Relaxed surfaces of KFe11O17 (P63/mmc)

Miller indices refer to the conventional cell with roughly a = 5.9 Å, c = 23.8 Å. A slab's termination, or an adsorbate's site, needn't be the most stable one. Unless it was free, the lattice is the bulk crystal's, which may come from another functional.

A (10-10) slab (44 Fe, 4 K and 68 O atoms), relaxed in r2SCAN+U:
116
Lattice="5.9425 0 0 0 23.8366 0 0 0 27.5682" pbc="T T F"
K 2.971 17.876 8.345
O 1.516 15.377 8.676
O 4.427 15.377 8.676
O 1.52 20.358 8.681
O 4.423 20.358 8.681
O 0 17.872 9.427
Fe 2.971 14.709 9.514
Fe 0 16.065 9.465
Fe 0 19.68 9.469
Fe 2.971 21.034 9.518
O 0 1.091 9.55
O 0 10.825 9.551
O 2.971 1.13 9.683
O 2.971 10.784 9.684
Fe 0 12.646 9.718
Fe 0 23.108 9.724
Fe 1.471 2.191 10.402
Fe 4.472 2.191 10.402
Fe 1.471 9.725 10.403
Fe 4.472 9.725 10.403
O 1.579 13.244 10.45
O 4.364 13.244 10.45
O 1.579 22.504 10.446
O 4.363 22.504 10.446
O 0 3.34 10.949
O 0 8.575 10.951
O 2.971 3.282 11.079
O 2.971 8.633 11.082
Fe 2.971 12.057 11.187
Fe 2.971 23.693 11.184
O 0 15.502 11.337
O 2.971 15.477 11.327
O 0 20.247 11.341
O 2.971 20.274 11.334
O 1.545 1.1 12.06
O 4.397 1.1 12.06
O 1.546 10.814 12.063
O 4.397 10.814 12.063
Fe 1.481 14.575 12.16
Fe 4.461 14.575 12.16
Fe 1.481 21.177 12.163
Fe 4.462 21.177 12.163
Fe 0 4.176 12.67
O 0 5.959 12.723
Fe 0 7.744 12.674
Fe 2.971 2.556 12.882
Fe 2.971 9.36 12.885
O 2.971 13.185 12.854
O 2.971 22.569 12.853
Fe 0 0.512 12.998
Fe 0 11.406 12.997
O 0 13.3 12.975
K 0 17.873 13
O 0 22.454 12.975
O 1.496 3.532 13.652
O 4.447 3.532 13.652
O 1.496 8.384 13.657
O 4.447 8.384 13.657
O 1.475 15.453 13.911
O 4.467 15.453 13.911
O 1.475 20.305 13.916
O 4.467 20.305 13.916
O 2.971 1.383 14.594
K 2.971 5.964 14.568
O 2.971 10.536 14.594
Fe 2.971 12.431 14.572
Fe 2.971 23.324 14.57
O 0 1.267 14.715
O 0 10.652 14.714
Fe 0 14.477 14.683
Fe 0 21.28 14.686
O 2.971 17.878 14.845
Fe 2.971 16.093 14.894
Fe 2.971 19.661 14.898
Fe 1.491 2.66 15.406
Fe 4.452 2.66 15.406
Fe 1.49 9.261 15.408
Fe 4.453 9.261 15.408
O 1.426 13.023 15.506
O 4.517 13.023 15.506
O 1.426 22.737 15.508
O 4.517 22.737 15.508
O 0 3.562 16.234
O 2.971 3.589 16.227
O 2.971 8.334 16.231
O 0 8.36 16.241
Fe 0 0.144 16.384
Fe 0 11.78 16.381
O 0 15.204 16.486
O 0 20.554 16.489
O 2.971 15.261 16.617
O 2.971 20.496 16.619
O 1.392 1.333 17.122
O 4.55 1.333 17.122
O 1.392 10.593 17.118
O 4.55 10.593 17.118
Fe 1.501 14.112 17.165
Fe 4.442 14.112 17.165
Fe 1.501 21.646 17.166
Fe 4.442 21.646 17.166
Fe 2.971 0.728 17.844
Fe 2.971 11.191 17.85
O 0 13.053 17.884
O 0 22.707 17.886
O 2.971 13.011 18.017
O 2.971 22.746 18.018
Fe 0 2.803 18.05
Fe 2.971 4.156 18.099
O 2.971 5.964 18.141
Fe 2.971 7.772 18.103
Fe 0 9.127 18.054
O 1.452 3.478 18.887
O 4.491 3.478 18.887
O 1.455 8.459 18.892
O 4.487 8.459 18.892
K 0 5.961 19.223

A (0001) slab (22 Fe, 2 K and 34 O atoms), relaxed in r2SCAN+U with the first 34 atoms held:
58
Lattice="5.9425 0 0 -2.9713 5.1464 0 0 0 37.604" pbc="T T F"
Fe 2.971 1.715 12.543
O 1.409 0.814 13.143
O 4.533 0.814 13.143
O 2.971 3.519 13.143
O 0 3.431 13.249
Fe 0 1.731 14.466
Fe -1.472 4.281 14.466
Fe 1.472 4.281 14.466
O 0 0 15.35
O -1.45 2.594 15.438
O 1.45 2.594 15.438
O 0 5.106 15.438
Fe 2.971 1.715 16.113
O 2.971 1.715 17.906
K 0 3.431 17.906
Fe 2.971 1.715 19.698
O -1.45 2.594 20.373
O 1.45 2.594 20.373
O 0 5.106 20.373
O 0 0 20.462
Fe 0 1.731 21.345
Fe -1.472 4.281 21.345
Fe 1.472 4.281 21.345
O 0 3.431 22.563
O 1.409 0.814 22.668
O 4.533 0.814 22.668
O 2.971 3.519 22.668
Fe 2.971 1.715 23.268
Fe 0 0 23.865
Fe 0 3.431 24.462
O 0 1.627 25.062
O -1.562 4.333 25.062
O 1.562 4.333 25.062
O 2.971 1.715 25.167
Fe 0 3.431 8.031
O 2.971 0.058 8.452
O 1.536 2.544 8.452
O 4.406 2.544 8.452
O 0 0 8.553
Fe 1.5 0.866 9.421
Fe 4.443 0.866 9.421
Fe 2.971 3.415 9.421
O 2.971 1.715 10.644
O 0 1.629 10.747
O -1.56 4.332 10.747
O 1.56 4.332 10.747
Fe 0 3.431 11.356
Fe 0 0 11.947
Fe 1.497 0.864 26.384
Fe 4.445 0.864 26.384
Fe 2.971 3.417 26.384
O 0 0 27.272
O 2.971 0.04 27.36
O 1.52 2.553 27.36
O 4.423 2.553 27.36
Fe 0 3.431 28.079
K 2.971 1.715 29.566
O 0 3.431 29.781

A (0001) slab (44 Fe, 4 K and 68 O atoms), relaxed in r2SCAN+U:
116
Lattice="5.9425 0 0 0 10.2927 0 0 0 39.3966" pbc="T T F"
O 0 7.444 7.985
K 2.971 8.233 8.08
Fe 0 6.896 9.568
Fe 2.971 1.69 9.92
O 1.414 2.642 10.234
O 4.528 2.642 10.234
O 2.971 10.124 10.158
O 0 5.228 10.304
O 2.971 5.168 10.348
O 1.515 7.687 10.277
O 4.428 7.687 10.277
O 0 10.274 10.332
Fe 0 1.746 11.18
Fe 1.466 4.291 11.206
Fe 4.476 4.291 11.206
Fe 1.492 9.414 11.219
Fe 4.451 9.414 11.219
Fe 2.971 6.848 11.298
O 0 3.443 12.436
O 2.971 8.572 12.44
O 1.414 0.796 12.518
O 4.529 0.796 12.518
O 2.971 3.526 12.542
O 0 8.654 12.54
O 1.568 5.959 12.574
O 4.375 5.959 12.574
Fe 2.971 1.714 13.116
Fe 0 6.856 13.156
Fe 0 10.291 13.728
Fe 2.971 5.124 13.759
Fe 0 3.429 14.33
Fe 2.971 8.569 14.344
O 0 1.621 14.92
O 1.559 4.324 14.948
O 4.383 4.324 14.948
O 1.407 9.473 14.928
O 4.536 9.473 14.928
O 2.971 1.711 15.026
O 2.971 6.768 14.95
O 0 6.856 15.052
Fe 1.5 0.861 16.247
Fe 4.442 0.861 16.247
Fe 2.971 3.407 16.263
Fe 1.473 6.007 16.27
Fe 4.469 6.007 16.27
Fe 0 8.558 16.26
O 0 -0.001 17.133
O 2.971 0.034 17.219
O 1.52 2.542 17.228
O 4.423 2.542 17.228
O 2.971 5.137 17.151
O 0 5.183 17.24
O 1.45 7.697 17.235
O 4.493 7.697 17.235
Fe 0 3.423 17.904
Fe 2.971 8.576 17.907
K 2.971 1.705 19.694
O 0 3.43 19.697
K 0 6.851 19.702
O 2.971 8.576 19.7
Fe 0 3.429 21.49
Fe 2.971 8.569 21.492
O 2.971 0.036 22.157
O 1.522 2.551 22.161
O 4.421 2.551 22.161
O 0 5.18 22.179
O 1.452 7.689 22.169
O 4.491 7.689 22.169
O 0 10.284 22.246
O 2.971 5.145 22.264
Fe 1.498 0.86 23.127
Fe 4.444 0.86 23.127
Fe 2.971 3.411 23.137
Fe 0 8.553 23.134
Fe 1.471 6.007 23.151
Fe 4.472 6.007 23.151
O 2.971 1.71 24.345
O 0 1.622 24.447
O 0 6.857 24.371
O 1.412 9.471 24.449
O 4.531 9.471 24.449
O 1.564 4.326 24.469
O 4.378 4.326 24.469
O 2.971 6.767 24.477
Fe 0 3.423 25.053
Fe 2.971 8.575 25.067
Fe 0 10.27 25.637
Fe 2.971 5.144 25.669
Fe 2.971 1.709 26.241
Fe 0 6.86 26.281
O 1.403 0.812 26.823
O 4.539 0.812 26.823
O 2.971 3.508 26.857
O 1.558 5.942 26.879
O 4.385 5.942 26.879
O 0 8.672 26.855
O 0 3.425 26.957
O 2.971 8.589 26.961
Fe 0 1.701 28.099
Fe 1.48 4.268 28.178
Fe 4.463 4.268 28.178
Fe 2.971 6.892 28.217
Fe 1.505 9.437 28.191
Fe 4.438 9.437 28.191
O 0 0.021 29.049
O 2.971 0.081 29.093
O 1.456 2.541 29.12
O 4.486 2.541 29.12
O 2.971 5.127 29.065
O 0 4.977 29.239
O 1.557 7.788 29.163
O 4.385 7.788 29.163
Fe 0 6.836 29.477
Fe 2.971 1.749 29.829
K 0 3.086 31.317
O 2.971 2.296 31.412

A (10-12) slab (66 Fe, 6 K and 102 O atoms, net moment 4 μB), relaxed in r2SCAN+U with the first 62 atoms held:
174
Lattice="5.9425 0 0 0 25.9639 0 0 0 29.2826" pbc="T T F"
O 2.971 11.457 12.008
Fe 0 20.256 12.053
Fe 2.971 25.551 12.505
O 0 8.386 12.55
O 2.971 8.448 12.673
Fe 1.472 6.931 12.848
Fe 4.47 6.931 12.848
Fe 2.971 22.016 12.83
Fe 0 1.105 13.143
O 0 5.712 13.22
O 2.971 5.777 13.292
Fe 0 10.13 13.303
O 2.971 18.662 13.295
O 0 18.759 13.292
O 1.409 21.107 13.42
O 4.533 21.107 13.42
O 1.521 13.135 13.644
O 4.422 13.135 13.644
O 0 23.628 13.622
O 2.971 23.759 13.583
O 1.521 0.137 13.682
O 4.422 0.137 13.682
O 0 2.751 13.854
K 2.971 15.733 13.854
Fe 2.971 11.901 14.051
O 1.562 10.323 14.369
O 4.38 10.323 14.369
Fe 1.499 19.227 14.437
Fe 4.443 19.227 14.437
Fe 0 4.397 14.565
Fe 2.971 8.902 14.641
Fe 0 21.884 14.641
Fe 0 13.407 14.718
Fe 1.499 24.54 14.846
Fe 4.443 24.54 14.846
O 1.562 7.48 14.914
O 4.38 7.48 14.914
Fe 2.971 5.902 15.232
K 2.971 2.071 15.429
O 0 15.053 15.429
O 1.521 4.668 15.638
O 4.422 4.668 15.638
O 1.521 17.666 15.601
O 4.422 17.666 15.601
O 2.971 20.008 15.7
O 0 20.14 15.661
O 1.409 22.66 15.863
O 4.533 22.66 15.863
Fe 0 7.674 15.98
O 2.971 12.026 15.99
O 0 25.008 15.99
O 2.971 25.105 15.988
O 0 12.091 16.063
Fe 0 16.698 16.139
Fe 1.472 10.872 16.435
Fe 4.47 10.872 16.435
Fe 2.971 21.752 16.453
O 2.971 9.355 16.61
O 0 9.417 16.732
Fe 2.971 18.216 16.778
Fe 0 23.511 17.229
O 2.971 6.346 17.275
O 2.971 10.357 7.919
Fe 0 1.574 8.01
O 0 10.288 8.024
Fe 1.501 9.038 8.319
Fe 4.441 9.038 8.319
Fe 0 23.852 8.37
O 2.971 7.734 8.46
O 0 7.781 8.574
Fe 2.971 11.998 8.746
O 0 20.601 8.66
O 0 25.686 8.732
O 2.971 20.54 8.755
O 1.522 23.04 8.801
O 4.421 23.04 8.801
O 1.497 2.136 8.906
O 4.445 2.136 8.906
O 1.456 15.135 8.869
O 4.487 15.135 8.869
O 2.971 25.583 9.089
K 0 17.77 9.306
Fe 0 14.197 9.351
O 1.397 12.362 9.614
O 4.546 12.362 9.614
Fe 1.482 21.156 9.631
Fe 4.46 21.156 9.631
Fe 2.971 2.803 9.743
O 2.971 4.587 9.806
Fe 2.971 6.393 9.841
Fe 2.971 23.79 9.845
Fe 0 11.002 9.875
Fe 2.971 15.432 9.87
Fe 1.475 0.416 10.09
Fe 4.468 0.416 10.09
O 1.422 9.511 10.24
O 4.521 9.511 10.24
Fe 0 7.925 10.524
O 2.971 17.048 10.689
K 0 4.172 10.849
O 1.461 6.734 10.914
O 4.482 6.734 10.914
O 1.44 19.66 10.918
O 4.503 19.66 10.918
O 2.971 22.122 10.942
O 0 21.993 10.971
O 0 1.11 11.227
O 2.971 1.289 11.175
O 1.559 24.683 11.194
O 4.383 24.683 11.194
Fe 2.971 9.724 11.314
O 0 14.086 11.304
O 2.971 14.108 11.295
Fe 2.971 18.697 11.403
Fe 1.496 12.947 11.707
Fe 4.446 12.947 11.707
Fe 0 23.72 11.745
O 0 11.386 11.872
O 0 6.418 17.41
Fe 0 20.047 17.537
Fe 1.496 4.856 17.575
Fe 4.446 4.856 17.575
Fe 2.971 25.07 17.88
O 0 3.717 17.979
O 2.971 3.696 17.987
Fe 2.971 8.08 17.969
O 2.971 16.515 18.108
O 0 16.693 18.056
O 1.559 19.084 18.088
O 4.383 19.084 18.088
O 2.971 21.645 18.341
O 0 21.775 18.312
O 1.461 11.069 18.369
O 4.482 11.069 18.369
K 0 13.631 18.433
O 1.44 24.108 18.364
O 4.503 24.108 18.364
O 2.971 0.756 18.593
Fe 0 9.879 18.758
O 1.422 8.293 19.043
O 4.521 8.293 19.043
Fe 1.475 17.387 19.193
Fe 4.468 17.387 19.193
Fe 2.971 2.372 19.413
Fe 0 6.802 19.407
Fe 2.971 11.41 19.442
Fe 2.971 19.978 19.438
O 2.971 13.216 19.476
Fe 2.971 15 19.539
O 1.397 5.441 19.668
O 4.546 5.441 19.668
Fe 1.482 22.611 19.652
Fe 4.46 22.611 19.652
Fe 0 3.606 19.932
K 0 0.034 19.976
O 2.971 18.185 20.193
O 1.456 2.669 20.413
O 4.487 2.669 20.413
O 1.497 15.668 20.376
O 4.445 15.668 20.376
Fe 2.971 5.805 20.537
O 1.522 20.727 20.482
O 4.421 20.727 20.482
O 2.971 23.227 20.527
O 0 18.082 20.551
O 0 23.166 20.622
O 0 10.023 20.708
O 2.971 10.07 20.822
Fe 0 19.916 20.912
Fe 1.501 8.765 20.964
Fe 4.441 8.765 20.964
O 0 7.515 21.259
Fe 0 16.229 21.272
O 2.971 7.446 21.363

A (10-11) slab (66 Fe, 6 K and 102 O atoms, net moment 2.4 μB), relaxed in r2SCAN+U with the first 91 atoms held:
174
Lattice="5.9425 0 0 2.9713 24.3859 0 0 0 32.0349" pbc="T T F"
Fe 1.499 0.474 12.077
Fe 4.443 0.474 12.077
Fe 2.971 22.214 12.391
Fe 4.47 19.568 12.705
Fe 7.415 19.568 12.705
K 5.943 16.027 12.81
O 2.971 8.567 12.955
O 2.971 1.249 13.088
O 5.943 1.154 13.109
O 5.943 8.651 13.063
O 4.492 13.438 13.108
O 7.393 13.438 13.108
Fe 2.971 10.423 13.356
O 4.38 23.212 13.439
O 7.505 23.212 13.439
Fe 1.499 7.197 13.529
Fe 4.443 7.197 13.529
Fe 5.943 12.306 13.746
O 2.971 20.7 13.729
O 5.943 20.579 13.793
O 2.971 6.074 14.13
Fe 2.971 13.912 14.109
O 4.492 18.262 14.15
O 7.393 18.262 14.15
O 5.943 6.151 14.188
Fe 5.943 22.435 14.194
O 1.409 10.819 14.364
O 4.533 10.819 14.364
O 2.971 15.665 14.487
Fe 2.971 24.312 14.615
Fe 2.971 1.538 14.947
Fe 5.943 9.478 14.906
Fe 2.971 17.417 14.866
Fe 5.943 19.03 15.198
O 2.971 3.291 15.326
O 1.409 8.136 15.449
O 4.533 8.136 15.449
O 5.943 12.804 15.625
Fe 2.971 20.906 15.619
O 1.45 0.693 15.663
O 4.492 0.693 15.663
Fe 2.971 5.043 15.704
O 2.971 12.882 15.683
O 2.971 22.763 16.02
Fe 5.943 6.649 16.067
O 5.943 22.641 16.084
Fe 1.499 11.758 16.284
Fe 4.443 11.758 16.284
O 4.533 20.129 16.374
O 7.352 20.129 16.374
Fe 2.971 8.532 16.457
O 1.45 5.518 16.705
O 4.492 5.518 16.705
O 5.943 10.304 16.75
O 2.971 17.706 16.725
O 5.943 17.801 16.703
O 2.971 10.389 16.858
K 5.943 2.929 17.002
Fe 4.443 23.773 17.107
Fe 7.442 23.773 17.107
Fe 5.943 21.128 17.422
Fe 4.443 18.482 17.736
Fe 7.442 18.482 17.736
K 2.971 14.941 17.841
O 5.943 7.481 17.985
O 2.971 0.068 18.14
O 5.943 0.163 18.119
O 2.971 7.565 18.094
O 1.521 12.352 18.139
O 4.422 12.352 18.139
Fe 5.943 9.337 18.386
O 4.533 22.126 18.47
O 7.352 22.126 18.47
Fe 1.472 6.111 18.559
Fe 4.47 6.111 18.559
Fe 2.971 11.22 18.777
O 2.971 19.493 18.824
O 5.943 19.614 18.76
Fe 5.943 12.826 19.139
O 5.943 4.987 19.16
O 2.971 5.065 19.219
O 4.422 17.176 19.18
O 7.463 17.176 19.18
Fe 2.971 21.349 19.224
O 1.562 9.733 19.394
O 4.38 9.733 19.394
O 5.943 14.579 19.518
Fe 5.943 23.225 19.645
Fe 2.971 8.392 19.937
Fe 5.943 16.331 19.896
Fe 5.943 0.452 19.978
O 5.942 9.727 8.009
O 2.971 9.693 8.144
O 4.415 14.565 8.087
O 7.47 14.565 8.087
K 2.971 17.038 8.421
Fe 5.943 11.494 8.543
Fe 1.475 8.532 8.647
Fe 4.467 8.532 8.647
Fe 2.971 13.681 8.719
O 5.942 7.285 8.991
Fe 5.942 15.066 8.98
O 2.971 7.311 9.131
O 4.44 19.535 9.142
O 7.445 19.535 9.142
O 1.593 11.993 9.335
O 4.35 11.993 9.335
O 5.942 16.855 9.35
Fe 5.943 18.635 9.742
Fe 2.971 0.926 9.775
Fe 2.971 10.697 9.867
Fe 2.971 19.984 10.109
Fe 5.942 2.74 10.175
O 5.943 4.476 10.206
O 1.517 1.825 10.504
O 4.426 1.825 10.504
O 1.55 9.268 10.482
O 4.393 9.268 10.482
Fe 5.943 6.258 10.564
O 5.943 14.041 10.638
O 2.971 14.004 10.655
Fe 5.943 21.838 10.731
O 5.943 23.718 10.819
Fe 2.971 7.74 11.032
Fe 4.472 12.946 11.245
Fe 7.413 12.946 11.245
O 2.971 23.821 11.221
O 4.344 21.217 11.343
O 7.541 21.217 11.343
Fe 5.942 9.691 11.497
O 1.503 6.617 11.643
O 4.439 6.617 11.643
O 2.971 11.416 11.729
O 2.971 18.848 11.688
O 5.943 18.86 11.663
O 5.943 11.53 11.812
K 2.971 4.096 12.203
Fe 2.971 17.963 20.206
O 5.942 2.216 20.366
O 1.569 7.082 20.476
O 4.373 7.082 20.476
Fe 5.943 19.917 20.615
O 7.384 24.001 20.649
O 2.971 11.725 20.663
O 5.942 11.738 20.742
O 4.501 24.001 20.651
Fe 5.943 3.98 20.827
O 5.943 21.74 21.045
Fe 2.971 5.337 21.132
O 2.97 21.583 21.107
Fe 1.475 10.55 21.202
Fe 4.468 10.55 21.202
Fe 5.942 7.554 21.308
O 4.39 19.091 21.331
O 7.495 19.091 21.331
O 2.971 9.369 21.692
O 2.971 16.738 21.741
O 1.505 4.497 21.757
O 4.438 4.497 21.757
O 5.942 9.314 21.83
O 5.943 16.685 21.79
K 2.973 1.81 21.873
Fe 4.466 22.781 22.221
Fe 7.418 22.78 22.22
Fe 2.971 20.182 22.543
Fe 4.467 17.631 22.652
Fe 7.418 17.631 22.652
O 2.968 23.534 22.965
O 5.944 23.539 23.042
O 4.449 21.066 23.394
O 7.436 21.065 23.394
O 2.971 18.482 23.605
O 5.942 18.398 23.752
Fe 5.942 20.236 23.942

A (10-13) slab (66 Fe, 6 K and 102 O atoms, net moment 4 μB), relaxed in r2SCAN+U with the first 87 atoms held:
174
Lattice="5.9425 0 0 2.9713 28.3998 0 0 0 30.3703" pbc="T T F"
Fe 1.472 8.85 12.024
Fe 4.47 8.85 12.024
O 2.971 4.247 12.099
O 5.943 7.366 12.075
Fe 5.943 20.007 12.087
Fe 1.499 2.763 12.151
Fe 4.443 2.763 12.151
O 5.943 4.288 12.231
O 2.971 1.5 12.315
O 4.422 15.688 12.332
O 7.463 15.688 12.332
O 5.943 1.551 12.397
O 5.943 26.873 12.447
Fe 5.943 14.644 12.702
Fe 4.443 22.592 12.731
Fe 7.442 22.592 12.731
O 2.971 17.981 12.819
O 5.943 18.117 12.803
Fe 2.971 5.841 13.132
O 4.533 20.569 13.421
O 7.352 20.569 13.421
Fe 5.943 28.378 13.422
Fe 2.971 16.035 13.584
Fe 2.971 19.575 13.852
O 5.943 22.863 13.938
K 2.971 25.941 13.887
O 1.45 8.748 13.968
O 4.492 8.748 13.968
O 2.971 22.959 13.951
Fe 5.943 4.408 14.247
O 1.409 5.855 14.215
O 4.533 5.855 14.215
Fe 5.943 7.464 14.164
Fe 5.943 1.352 14.33
O 1.409 2.961 14.279
O 4.533 2.961 14.279
O 1.45 0.068 14.526
O 4.492 0.068 14.526
O 5.943 14.256 14.543
K 5.943 11.275 14.607
O 2.971 14.353 14.557
Fe 5.943 17.64 14.643
Fe 5.943 21.181 14.91
Fe 2.971 8.837 15.072
O 4.38 16.647 15.073
O 7.505 16.647 15.073
Fe 2.971 2.974 15.362
O 2.971 19.098 15.692
O 5.943 19.234 15.675
Fe 4.47 14.623 15.763
Fe 7.415 14.623 15.763
Fe 2.971 22.571 15.792
O 2.971 10.342 16.047
O 5.943 7.264 16.097
O 2.971 7.316 16.179
O 4.492 21.527 16.162
O 7.393 21.527 16.162
O 5.943 4.528 16.264
Fe 1.499 6.052 16.344
Fe 4.443 6.052 16.344
O 5.943 1.45 16.419
O 2.971 4.568 16.395
Fe 2.971 17.209 16.407
Fe 4.443 28.365 16.47
Fe 7.442 28.365 16.47
O 2.971 1.49 16.55
O 2.971 27.102 16.634
O 1.45 12.891 16.652
O 4.492 12.891 16.652
O 5.943 27.154 16.717
O 2.971 24.076 16.767
Fe 2.971 11.847 17.022
O 5.943 15.183 17.139
O 2.971 15.32 17.122
Fe 4.47 19.794 17.05
Fe 7.415 19.794 17.05
Fe 5.943 3.044 17.451
O 4.38 17.771 17.74
O 7.505 17.771 17.74
Fe 2.971 25.58 17.741
Fe 5.943 13.237 17.904
Fe 5.943 16.777 18.171
K 5.943 23.143 18.207
O 1.521 5.95 18.288
O 4.422 5.95 18.288
O 2.971 20.065 18.257
O 5.943 20.161 18.271
O 5.943 4.404 7.901
O 2.972 6.918 7.945
O 5.943 7.044 7.868
Fe 1.47 5.65 8.027
Fe 4.474 5.649 8.027
O 5.938 1.367 8.056
K 2.974 1.481 8.096
O 2.972 4.328 8.07
Fe 5.942 2.795 9.014
Fe 5.944 8.507 8.96
O 1.506 11.534 9.632
O 4.42 11.547 9.645
Fe 2.972 7.29 9.888
O 1.581 8.677 9.882
O 4.364 8.678 9.881
Fe 2.972 4.148 10.041
O 1.551 5.77 10.004
O 4.393 5.769 10.004
Fe 2.967 10.533 9.958
O 1.505 2.91 10.197
O 4.438 2.91 10.197
O 2.919 17.051 10.314
K 2.871 14.102 10.439
O 6.073 16.972 10.371
Fe 2.991 20.237 10.628
Fe 5.938 11.652 10.679
Fe 2.973 23.83 10.694
O 4.533 19.382 10.853
O 7.381 19.431 10.888
Fe 5.943 5.768 11.09
O 2.979 22.014 11.243
Fe 4.483 17.4 11.335
Fe 7.446 17.43 11.388
O 5.94 21.943 11.564
Fe 5.943 25.338 11.637
O 4.406 24.422 11.709
O 7.477 24.418 11.705
O 2.971 10.054 11.849
O 5.942 10.083 11.828
O 5.969 13.113 11.759
O 2.971 7.309 11.934
O 1.56 3.075 18.506
O 4.382 3.075 18.506
Fe 2.971 4.707 18.471
O 1.564 0.159 18.64
O 4.378 0.159 18.64
Fe 2.971 1.537 18.618
Fe 5.943 26.66 18.575
K 2.971 8.467 18.742
O 4.481 25.638 18.821
O 7.404 25.638 18.821
O 5.942 11.336 18.933
O 2.971 11.526 18.914
Fe 2.971 14.917 18.958
O 4.534 13.877 19.337
O 7.351 13.877 19.337
Fe 2.971 18.354 19.25
Fe 5.943 6.096 19.392
Fe 5.943 0.393 19.567
O 5.943 7.861 19.747
O 5.943 16.39 20.023
O 2.97 16.492 19.996
Fe 5.942 19.506 19.99
Fe 5.942 9.611 20.092
Fe 1.497 12.015 20.149
Fe 4.445 12.015 20.148
O 2.971 4.512 20.428
Fe 1.474 3.236 20.476
Fe 4.468 3.236 20.476
O 5.943 4.539 20.531
O 4.396 18.779 20.48
O 7.489 18.779 20.479
O 2.971 1.941 20.556
O 5.943 1.869 20.656
Fe 5.942 14.525 20.795
O 1.474 10.126 21.029
O 4.468 10.126 21.028
O 5.942 12.636 21.262
Fe 4.452 17.052 21.55
Fe 7.432 17.051 21.547
O 2.971 12.467 21.608
Fe 2.971 10.522 22.009
O 4.494 15.062 21.964
O 7.391 15.061 21.963
Fe 2.971 14.205 22.29
O 5.944 17.525 22.498
O 2.969 17.343 22.585
